Relaxed structures: Fm-3m TbAs(100) on R-3m NaYS2(10-14)

2 cells of TbAs(100) on 1 of NaYS2(10-14), with [011] along [1-210]; the film is strained by −3.0% and −3.9% in the plane and +1.0% along its normal. The learned potential PET-MAD placed the film on the substrate, for up to three pairs of terminations. DFT then relaxed up to 6 Å on each side of the interface, with the rest of the substrate held and the rest of the film rigid, and the same atoms of each slab alone.

The interface (8 As, 7 Na, 14 S, 8 Tb and 7 Y atoms), relaxed in r2SCAN+rVV10:
44
Lattice="3.9587 0 0 0 7.9919 0 0 0 43.2" pbc="T T F"
S 1.982 6.346 7.257
Na 0.003 4.247 7.378
Y 0.002 0.126 7.541
S 1.98 2.053 7.455
S 0 0.292 10.181
Y 1.979 2.21 10.186
Na 1.978 6.169 10.175
S 3.958 4.085 10.276
S 1.979 2.248 12.947
Na 0 0.148 13.018
Y 0 4.144 13.018
S 1.979 6.041 13.088
Na 1.979 2.109 15.83
S 0 4.208 15.759
Y 1.979 6.105 15.83
S 0 0.01 15.9
Y 0 0.074 18.642
Na 0 4.07 18.642
S 1.979 6.169 18.571
S 1.979 1.971 18.713
S 0 0.147 21.379
Na 1.98 6.029 21.446
Y 1.98 2.039 21.453
S 0.001 3.92 21.515
S 1.98 2.117 24.227
Na 0.001 7.963 24.209
Y 0.001 4.063 24.252
S 1.98 5.902 24.301
As 0.001 0.011 27.142
Tb 1.981 1.979 27.111
As 0.001 3.996 27.121
Tb 1.981 6.026 27.106
Tb 0.002 0.003 30.053
As 1.981 2.006 30.063
Tb 0.002 4 30.061
As 1.981 5.993 30.067
As 0.001 0.002 32.981
Tb 1.982 2.001 33.009
As 0.001 3.998 32.981
Tb 1.982 5.996 33.009
Tb 0.001 0.005 35.828
Tb 0.001 4.001 35.828
As 1.981 2.002 35.991
As 1.981 5.998 35.991

The slab of R-3m NaYS2(10-14) alone (7 Na, 14 S and 7 Y atoms), relaxed in r2SCAN+rVV10:
28
Lattice="3.9587 0 0 0 7.9919 0 0 0 30.24" pbc="T T F"
S 1.982 6.346 6.55
S 1.98 2.053 6.748
Na 0.003 4.247 6.671
Y 0.002 0.126 6.833
S 0 0.292 9.474
Y 1.979 2.21 9.479
Na 1.978 6.169 9.467
S 3.958 4.085 9.569
S 1.979 2.248 12.24
Na 0 0.148 12.31
Y 0 4.144 12.31
S 1.979 6.041 12.381
Na 1.979 2.109 15.123
S 0 4.208 15.052
Y 1.979 6.105 15.123
S 0 0.01 15.193
Y 0 0.074 17.935
Na 0 4.07 17.935
S 1.979 6.169 17.864
S 1.979 1.971 18.005
S 0.001 0.133 20.678
Y 1.977 2.008 20.771
S 3.957 3.926 20.774
Na 1.978 6.045 20.775
Y 0.001 4.094 23.412
S 1.978 2.169 23.502
Na 3.952 7.956 23.572
S 1.979 5.865 23.69

The strained slab of Fm-3m TbAs(100) alone (8 As and 8 Tb atoms), relaxed in r2SCAN+rVV10:
16
Lattice="3.9587 0 0 0 7.9919 0 0 0 22.4" pbc="T T F"
As 0.003 3.994 6.746
As 0.003 7.99 6.745
Tb 1.982 1.997 6.91
Tb 1.982 5.992 6.909
Tb 0.003 3.992 9.719
Tb 0.003 7.988 9.717
As 1.982 1.994 9.76
As 1.982 5.99 9.76
As 0.004 3.989 12.644
As 0.004 7.985 12.644
Tb 1.985 1.991 12.672
Tb 1.985 5.987 12.672
Tb 0.004 3.991 15.491
Tb 0.004 7.987 15.491
As 1.984 1.993 15.655
As 1.984 5.989 15.655
